Relaxed structures from a DFT study of W(CO)6 adsorbed on hydroxylated α-Al2O3(0001), with 15.3 bridging OH per nm²

They can include metastable forms and reference structures, such as a clean host or a free molecule. Learned potentials proposed many of the starting structures, and made any amorphous part.

A slab (Al49C6H21O90W), relaxed in r2SCAN+rVV10 with the first 35 atoms held:
167
Lattice="12.5758 0 0 -6.2879 10.891 0 0 0 28" pbc="T T F"
Al 0.001 0 5
Al 8.085 1.556 5
Al 3.594 3.112 5
Al -0.897 4.668 5
Al 7.187 6.224 5
Al 2.696 7.78 5
Al -1.796 9.335 5
O 11.002 0.59 5.137
O 1.299 1.069 5.137
O 3.871 1.453 5.137
O 6.511 2.146 5.137
O 9.383 2.625 5.137
O -0.621 3.009 5.137
O 2.019 3.702 5.137
O 4.892 4.181 5.137
O 7.464 4.565 5.137
O -2.472 5.258 5.137
O 0.401 5.737 5.137
O 2.972 6.121 5.137
O 5.612 6.814 5.137
O -4.091 7.293 5.137
O -1.519 7.677 5.137
O 1.121 8.369 5.137
O 3.994 8.848 5.137
O 6.565 9.233 5.137
O -3.37 9.925 5.137
O -0.498 10.404 5.137
O 2.074 10.789 5.137
Al 5.391 1.038 6.002
Al 0.899 2.594 6.002
Al 8.984 4.149 6.002
Al 4.492 5.705 6.002
Al 0.001 7.261 6.002
Al -4.49 8.817 6.002
Al 3.594 10.373 6.002
Al 2.695 0.519 6.281
Al 10.78 2.075 6.282
Al 6.289 3.631 6.281
Al 1.797 5.187 6.282
Al -2.694 6.742 6.281
Al 5.39 8.299 6.281
Al 0.899 9.854 6.281
O 4.275 0.066 7.28
O 6.789 0.559 7.278
O 9.597 0.933 7.28
O -0.216 1.621 7.281
O 2.297 2.115 7.278
O 5.106 2.489 7.279
O 7.869 3.177 7.281
O 10.382 3.671 7.279
O 0.615 4.045 7.279
O 3.377 4.733 7.281
O 5.891 5.226 7.278
O 8.7 5.6 7.279
O -1.115 6.289 7.281
O 1.399 6.783 7.28
O 4.208 7.157 7.279
O 6.971 7.845 7.28
O -3.092 8.338 7.278
O -0.283 8.712 7.279
O 2.478 9.4 7.282
O 4.992 9.894 7.279
O -4.775 10.268 7.279
Al -1.795 9.335 8.149
Al 8.085 1.555 8.151
Al 3.594 3.11 8.151
Al -0.897 4.667 8.152
Al 7.188 6.222 8.15
Al 2.697 7.778 8.153
Al -6.287 10.89 8.152
Al 5.387 1.038 8.612
Al 0.895 2.594 8.612
Al 8.981 4.15 8.612
Al 4.489 5.706 8.611
Al -0.002 7.263 8.613
Al -4.494 8.817 8.611
Al 3.59 10.374 8.613
O 8.36 0.12 9.467
O 11.185 0.478 9.469
O 1.111 0.964 9.467
O 3.868 1.677 9.464
O 6.695 2.035 9.466
O 9.197 2.521 9.467
O -0.623 3.233 9.463
O 2.203 3.59 9.468
O 4.705 4.077 9.467
O 7.463 4.788 9.464
O -2.288 5.145 9.47
O 0.213 5.633 9.466
O 2.97 6.344 9.462
O 5.799 6.7 9.464
O 8.3 7.188 9.466
O -1.521 7.9 9.464
O 1.303 8.257 9.476
O 3.805 8.744 9.466
O 6.563 9.456 9.462
O -3.187 9.813 9.466
O -0.685 10.3 9.464
Al 2.695 0.518 10.387
Al 10.781 2.074 10.388
Al 6.289 3.629 10.386
Al 1.796 5.186 10.383
Al -2.693 6.741 10.387
Al 5.391 8.296 10.383
Al 0.898 9.852 10.393
Al 12.553 0.018 10.724
Al 8.063 1.576 10.722
Al 3.57 3.132 10.723
Al -0.918 4.688 10.724
Al 7.165 6.244 10.721
Al 2.676 7.801 10.728
Al -1.82 9.355 10.717
O 6.931 0.447 11.602
H 4.821 0.6 11.647
O 9.603 1.101 11.572
O -0.423 1.54 11.631
O 2.446 1.999 11.611
O 5.112 2.655 11.567
O 7.661 3.096 11.631
O -2.042 3.555 11.614
O 0.623 4.214 11.566
O 3.174 4.656 11.63
O 6.041 5.111 11.611
H 3.933 5.265 11.64
O 8.706 5.766 11.569
O -1.321 6.21 11.633
O 1.558 6.665 11.619
O 4.221 7.316 11.557
O 6.762 7.764 11.626
O -2.944 8.222 11.609
O -0.284 8.884 11.576
O 2.273 9.319 11.642
O 5.137 9.777 11.604
O -4.768 10.433 11.566
O -2.22 10.876 11.627
H 0.331 2.154 11.652
H 8.414 3.712 11.651
H -0.569 6.826 11.659
H 7.513 8.381 11.651
H 3.026 9.936 11.657
H 7.292 0.179 12.449
H 2.841 1.711 12.437
H -1.637 3.269 12.436
H 6.444 4.821 12.433
H 1.991 6.331 12.408
H -2.541 7.937 12.432
H 5.506 9.493 12.443
H 9.765 1.377 12.473
H 5.282 2.91 12.473
H 0.78 4.473 12.473
H 8.872 6.03 12.473
H 4.43 7.56 12.457
H -0.159 9.218 12.464
H -4.599 10.682 12.474
O 0.979 5.418 14.523
O 4.537 8.389 14.465
O 0.304 9.958 14.462
C 1.331 6.323 15.127
C 3.598 8.206 15.093
C 0.898 9.211 15.095
W 1.95 7.91 16.265
C 3.024 6.614 17.436
C 2.547 9.471 17.449
C 0.305 7.657 17.462
O 3.626 5.892 18.085
O -0.613 7.523 18.129
O 2.878 10.341 18.111

A slab (Al49C6H21O90W), relaxed in r2SCAN+rVV10 with the first 35 atoms held:
167
Lattice="12.5758 0 0 -6.2879 10.891 0 0 0 28" pbc="T T F"
Al 0.001 0 5
Al 8.085 1.556 5
Al 3.594 3.112 5
Al -0.897 4.668 5
Al 7.187 6.224 5
Al 2.696 7.78 5
Al -1.796 9.335 5
O 11.002 0.59 5.137
O 1.299 1.069 5.137
O 3.871 1.453 5.137
O 6.511 2.146 5.137
O 9.383 2.625 5.137
O -0.621 3.009 5.137
O 2.019 3.702 5.137
O 4.892 4.181 5.137
O 7.464 4.565 5.137
O -2.472 5.258 5.137
O 0.401 5.737 5.137
O 2.972 6.121 5.137
O 5.612 6.814 5.137
O -4.091 7.293 5.137
O -1.519 7.677 5.137
O 1.121 8.369 5.137
O 3.994 8.848 5.137
O 6.565 9.233 5.137
O -3.37 9.925 5.137
O -0.498 10.404 5.137
O 2.074 10.789 5.137
Al 5.391 1.038 6.002
Al 0.899 2.594 6.002
Al 8.984 4.149 6.002
Al 4.492 5.705 6.002
Al 0.001 7.261 6.002
Al -4.49 8.817 6.002
Al 3.594 10.373 6.002
Al 2.696 0.519 6.281
Al 10.78 2.075 6.281
Al 6.289 3.631 6.281
Al 1.797 5.187 6.281
Al -2.694 6.742 6.281
Al 5.391 8.299 6.281
Al 0.899 9.854 6.28
O 4.276 0.066 7.28
O 6.789 0.559 7.278
O 9.598 0.933 7.28
O -0.217 1.621 7.281
O 2.297 2.115 7.278
O 5.106 2.489 7.279
O 7.868 3.177 7.281
O 10.382 3.671 7.278
O 0.615 4.045 7.279
O 3.377 4.733 7.281
O 5.89 5.227 7.279
O 8.7 5.601 7.279
O -1.114 6.289 7.281
O 1.399 6.782 7.278
O 4.208 7.157 7.279
O 6.97 7.844 7.281
O -3.092 8.338 7.278
O -0.283 8.712 7.279
O 2.478 9.401 7.279
O 4.992 9.895 7.278
O -4.775 10.268 7.279
Al 2.696 7.779 8.148
Al 8.085 1.554 8.152
Al 3.595 3.11 8.152
Al -0.897 4.666 8.152
Al 7.188 6.222 8.151
Al -1.795 9.334 8.15
Al -6.286 10.89 8.151
Al 5.388 1.038 8.611
Al 0.896 2.595 8.612
Al 8.98 4.149 8.612
Al 4.489 5.705 8.612
Al -0.003 7.261 8.611
Al -4.493 8.818 8.611
Al 3.59 10.376 8.611
O 8.358 0.12 9.462
O 11.187 0.476 9.471
O 1.111 0.964 9.464
O 3.869 1.677 9.463
O 6.694 2.033 9.469
O 9.196 2.519 9.466
O -0.623 3.232 9.465
O 2.203 3.59 9.468
O 4.705 4.075 9.465
O 7.461 4.789 9.463
O -2.288 5.146 9.468
O 0.214 5.632 9.467
O 2.972 6.345 9.465
O 5.795 6.703 9.47
O 8.297 7.188 9.469
O -1.521 7.899 9.464
O 1.304 8.257 9.467
O 3.807 8.747 9.464
O 6.563 9.454 9.462
O -3.184 9.814 9.463
O -0.684 10.3 9.466
Al 2.697 0.518 10.383
Al 10.78 2.074 10.389
Al 6.289 3.628 10.388
Al 1.798 5.185 10.387
Al -2.693 6.741 10.388
Al 5.39 8.297 10.379
Al 0.898 9.853 10.387
Al 12.557 0.023 10.723
Al 8.063 1.576 10.724
Al 3.571 3.132 10.724
Al -0.92 4.688 10.724
Al 7.164 6.241 10.723
Al 2.671 7.799 10.716
Al -1.819 9.356 10.72
O 6.941 0.441 11.614
O 9.607 1.094 11.557
O -0.423 1.541 11.632
O 2.444 1.999 11.606
O 5.111 2.654 11.569
O 7.66 3.096 11.628
O -2.047 3.555 11.609
O 0.621 4.212 11.569
O 3.17 4.653 11.629
O 6.033 5.111 11.598
O 8.705 5.765 11.567
O -1.324 6.209 11.63
O 1.552 6.666 11.613
O 4.212 7.335 11.575
O 6.766 7.763 11.638
O -2.95 8.225 11.604
H 7.529 8.368 11.641
O -0.279 8.878 11.569
O 2.271 9.318 11.626
O 5.158 9.774 11.626
H 3.015 9.944 11.647
O -4.762 10.433 11.552
O -2.22 10.876 11.627
H 4.819 0.601 11.652
H 0.332 2.154 11.655
H 8.413 3.711 11.652
H 3.927 5.262 11.663
H -0.573 6.827 11.655
H 7.34 0.16 12.441
H 2.827 1.711 12.437
H -1.661 3.265 12.439
H 6.391 4.837 12.445
H 1.962 6.373 12.43
H -2.574 7.956 12.445
H 5.615 9.454 12.409
H 9.781 1.299 12.475
H 5.278 2.911 12.476
H 0.789 4.472 12.474
H 8.884 6.011 12.474
H 4.343 7.682 12.458
H -0.115 9.145 12.472
H -4.555 10.628 12.465
O 3.412 10.493 14.297
O 4.884 5.829 14.355
O -4.6 9.259 14.372
C 4.107 9.759 14.827
C 5.026 6.832 14.884
C 7 9.001 14.909
W 5.31 8.548 15.977
C 3.654 8.073 17.081
C 5.651 10.18 17.161
C 6.456 7.454 17.267
O 2.731 7.802 17.698
O 12.138 0.192 17.832
O 7.091 6.856 18.006

A slab (Al49C6H21O90W), relaxed in r2SCAN+rVV10 with the first 35 atoms held:
167
Lattice="12.5758 0 0 -6.2879 10.891 0 0 0 28" pbc="T T F"
Al 0.001 0 5
Al 8.085 1.556 5
Al 3.594 3.112 5
Al -0.897 4.668 5
Al 7.187 6.224 5
Al 2.696 7.78 5
Al -1.796 9.335 5
O 11.002 0.59 5.137
O 1.299 1.069 5.137
O 3.871 1.453 5.137
O 6.511 2.146 5.137
O 9.383 2.625 5.137
O -0.621 3.009 5.137
O 2.019 3.702 5.137
O 4.892 4.181 5.137
O 7.464 4.565 5.137
O -2.472 5.258 5.137
O 0.401 5.737 5.137
O 2.972 6.121 5.137
O 5.612 6.814 5.137
O -4.091 7.293 5.137
O -1.519 7.677 5.137
O 1.121 8.369 5.137
O 3.994 8.848 5.137
O 6.565 9.233 5.137
O -3.37 9.925 5.137
O -0.498 10.404 5.137
O 2.074 10.789 5.137
Al 5.391 1.038 6.002
Al 0.899 2.594 6.002
Al 8.984 4.149 6.002
Al 4.492 5.705 6.002
Al 0.001 7.261 6.002
Al -4.49 8.817 6.002
Al 3.594 10.373 6.002
Al 2.696 0.519 6.281
Al 10.78 2.075 6.281
Al 6.289 3.631 6.281
Al 1.797 5.187 6.281
Al -2.694 6.742 6.281
Al 5.39 8.299 6.282
Al 0.899 9.854 6.28
O 4.275 0.065 7.281
O 6.789 0.558 7.277
O 9.598 0.933 7.279
O -0.216 1.621 7.28
O 2.297 2.115 7.279
O 5.106 2.489 7.279
O 7.868 3.177 7.28
O 10.382 3.671 7.278
O 0.615 4.045 7.279
O 3.376 4.733 7.281
O 5.89 5.226 7.279
O 8.699 5.601 7.279
O -1.115 6.289 7.28
O 1.399 6.782 7.278
O 4.208 7.156 7.28
O 6.97 7.844 7.281
O -3.093 8.338 7.278
O -0.283 8.712 7.279
O 2.478 9.4 7.28
O 4.992 9.894 7.278
O -4.775 10.268 7.279
Al 8.085 1.554 8.15
Al 2.696 7.778 8.149
Al 3.594 3.11 8.152
Al -0.897 4.666 8.15
Al 7.187 6.221 8.152
Al -1.796 9.333 8.15
Al -6.287 10.89 8.151
Al 5.387 1.038 8.611
Al 0.896 2.594 8.613
Al 8.98 4.149 8.611
Al 4.488 5.705 8.612
Al -0.003 7.261 8.611
Al -4.495 8.817 8.612
Al 3.591 10.373 8.611
O 8.36 0.119 9.464
O 11.186 0.478 9.468
O 1.112 0.965 9.467
O 3.867 1.676 9.462
O 6.696 2.033 9.464
O 9.197 2.52 9.466
O -0.624 3.231 9.462
O 2.203 3.589 9.473
O 4.703 4.077 9.467
O 7.461 4.788 9.463
O -2.289 5.145 9.467
O 0.213 5.632 9.465
O 2.97 6.342 9.466
O 5.794 6.7 9.47
O 8.297 7.187 9.467
O -1.521 7.9 9.464
O 1.304 8.257 9.467
O 3.806 8.744 9.464
O 6.563 9.455 9.464
O -3.188 9.812 9.468
O -0.685 10.3 9.466
Al 2.696 0.518 10.385
Al 10.78 2.072 10.387
Al 6.288 3.627 10.383
Al 1.795 5.183 10.389
Al -2.694 6.74 10.386
Al 5.39 8.295 10.387
Al 0.899 9.852 10.386
Al 12.554 0.019 10.722
Al 8.063 1.575 10.72
Al 3.574 3.132 10.727
Al -0.921 4.687 10.72
Al 7.163 6.242 10.725
Al 2.673 7.798 10.718
Al -1.82 9.354 10.721
O 6.939 0.442 11.611
H 4.823 0.601 11.642
O 9.603 1.098 11.568
O -0.424 1.54 11.63
O 2.451 1.998 11.617
O 5.117 2.649 11.557
O 7.662 3.096 11.626
O -2.045 3.554 11.61
H 8.416 3.71 11.646
O 0.619 4.211 11.566
O 3.174 4.654 11.642
O 6.041 5.107 11.612
O 8.706 5.765 11.568
O -1.321 6.208 11.627
O 1.546 6.667 11.606
H -0.567 6.821 11.65
O 4.21 7.325 11.575
O 6.762 7.763 11.63
O -2.943 8.221 11.612
O -0.279 8.878 11.569
O 2.272 9.318 11.63
O 5.14 9.778 11.608
O -4.769 10.434 11.568
O -2.218 10.877 11.628
H 0.327 2.158 11.653
H 3.929 5.268 11.652
H 7.513 8.38 11.652
H 3.024 9.935 11.651
H 7.342 0.157 12.434
H 2.863 1.7 12.431
H -1.645 3.272 12.436
H 6.445 4.798 12.426
H 1.94 6.375 12.431
H -2.538 7.932 12.433
H 5.52 9.503 12.445
H 9.769 1.365 12.472
H 5.31 2.877 12.465
H 0.764 4.484 12.472
H 8.876 6.024 12.473
H 4.364 7.663 12.456
H -0.116 9.152 12.471
H -4.603 10.699 12.473
O 5.464 3.766 14.442
O 1.122 5.17 14.533
O 4.548 8.242 14.59
C 4.829 4.464 15.088
C 2.066 5.357 15.151
C 4.246 7.315 15.19
W 3.723 5.681 16.303
C 3.221 4.055 17.447
C 5.373 5.978 17.484
C 2.619 6.888 17.539
O 2.944 3.15 18.086
O 6.292 6.136 18.144
O 2.003 7.56 18.227

A slab (Al49C6H21O90W), relaxed in r2SCAN+rVV10 with the first 35 atoms held:
167
Lattice="12.5758 0 0 -6.2879 10.891 0 0 0 28" pbc="T T F"
Al 0.001 0 5
Al 8.085 1.556 5
Al 3.594 3.112 5
Al -0.897 4.668 5
Al 7.187 6.224 5
Al 2.696 7.78 5
Al -1.796 9.335 5
O 11.002 0.59 5.137
O 1.299 1.069 5.137
O 3.871 1.453 5.137
O 6.511 2.146 5.137
O 9.383 2.625 5.137
O -0.621 3.009 5.137
O 2.019 3.702 5.137
O 4.892 4.181 5.137
O 7.464 4.565 5.137
O -2.472 5.258 5.137
O 0.401 5.737 5.137
O 2.972 6.121 5.137
O 5.612 6.814 5.137
O -4.091 7.293 5.137
O -1.519 7.677 5.137
O 1.121 8.369 5.137
O 3.994 8.848 5.137
O 6.565 9.233 5.137
O -3.37 9.925 5.137
O -0.498 10.404 5.137
O 2.074 10.789 5.137
Al 5.391 1.038 6.002
Al 0.899 2.594 6.002
Al 8.984 4.149 6.002
Al 4.492 5.705 6.002
Al 0.001 7.261 6.002
Al -4.49 8.817 6.002
Al 3.594 10.373 6.002
Al 2.696 0.519 6.281
Al 10.78 2.075 6.28
Al 6.289 3.631 6.281
Al 1.797 5.187 6.281
Al -2.694 6.743 6.281
Al 5.39 8.298 6.281
Al 0.898 9.854 6.281
O 4.275 0.066 7.281
O 6.789 0.559 7.278
O 9.598 0.933 7.279
O -0.216 1.621 7.281
O 2.297 2.115 7.278
O 5.106 2.489 7.279
O 7.869 3.177 7.28
O 10.382 3.671 7.277
O 0.615 4.045 7.278
O 3.377 4.733 7.281
O 5.89 5.227 7.278
O 8.699 5.601 7.279
O -1.114 6.289 7.28
O 1.399 6.783 7.278
O 4.208 7.157 7.279
O 6.97 7.845 7.281
O -3.092 8.338 7.279
O -0.284 8.712 7.279
O 2.479 9.401 7.281
O 4.992 9.895 7.278
O -4.775 10.268 7.279
Al 8.085 1.555 8.15
Al -0.897 4.667 8.149
Al 3.595 3.111 8.151
Al 7.187 6.222 8.152
Al 2.696 7.778 8.151
Al -1.796 9.334 8.152
Al -6.286 10.889 8.15
Al 5.386 1.038 8.612
Al 0.897 2.594 8.61
Al 8.98 4.152 8.611
Al 4.489 5.706 8.612
Al -0.003 7.263 8.612
Al -4.494 8.817 8.612
Al 3.59 10.373 8.611
O 8.362 0.122 9.464
O 11.183 0.478 9.47
O 1.111 0.964 9.465
O 3.868 1.677 9.465
O 6.694 2.036 9.466
O 9.196 2.522 9.467
O -0.621 3.234 9.46
O 2.202 3.59 9.469
O 4.705 4.077 9.467
O 7.46 4.787 9.463
O -2.287 5.145 9.466
O 0.215 5.633 9.466
O 2.971 6.345 9.464
O 5.796 6.701 9.47
O 8.297 7.186 9.466
O -1.522 7.9 9.465
O 1.305 8.258 9.468
O 3.808 8.744 9.466
O 6.562 9.456 9.463
O -3.188 9.813 9.469
O -0.686 10.297 9.464
Al 2.695 0.517 10.389
Al 10.78 2.075 10.379
Al 6.288 3.629 10.387
Al 1.799 5.187 10.386
Al -2.694 6.741 10.388
Al 5.391 8.297 10.387
Al 0.898 9.853 10.388
Al 12.552 0.02 10.721
Al 8.061 1.574 10.72
Al 3.57 3.132 10.723
Al -0.919 4.691 10.718
Al 7.165 6.243 10.725
Al 2.673 7.803 10.722
Al -1.819 9.355 10.725
O 6.926 0.446 11.591
H 4.824 0.598 11.646
O 9.601 1.104 11.58
O -0.422 1.55 11.619
O 2.444 2 11.611
H 0.337 2.158 11.635
O 5.111 2.658 11.57
O 7.663 3.093 11.634
O -2.035 3.552 11.613
H 8.41 3.715 11.648
O 0.62 4.213 11.57
O 3.17 4.654 11.629
O 6.043 5.109 11.614
H 3.923 5.27 11.649
O 8.709 5.76 11.557
O -1.322 6.209 11.629
O 1.55 6.668 11.611
O 4.214 7.323 11.569
O 6.764 7.765 11.629
O -2.948 8.223 11.607
O -0.277 8.879 11.57
O 2.27 9.322 11.627
O 5.144 9.778 11.615
O -4.772 10.438 11.569
O -2.22 10.878 11.628
H -0.572 6.828 11.652
H 7.52 8.376 11.651
H 3.019 9.941 11.657
H 7.273 0.167 12.44
H 2.84 1.71 12.436
H -1.587 3.248 12.407
H 6.443 4.827 12.439
H 1.951 6.384 12.435
H -2.572 7.938 12.442
H 5.561 9.49 12.43
H 9.746 1.425 12.47
H 5.271 2.929 12.473
H 0.785 4.492 12.47
H 8.899 5.951 12.475
H 4.383 7.589 12.472
H -0.101 9.13 12.477
H -4.622 10.694 12.479
O 12.313 0.274 14.333
O 9.19 4.229 14.304
O 1.408 10.736 14.517
C 11.433 0.8 14.835
C 9.479 3.257 14.829
C 8.506 0.482 15.015
W 9.919 1.606 15.977
C -1.248 2.738 16.942
C 10.255 0.063 17.274
C 8.488 2.263 17.278
O -0.462 3.372 17.475
O 7.694 2.611 18.023
O 4.141 10.101 18.015
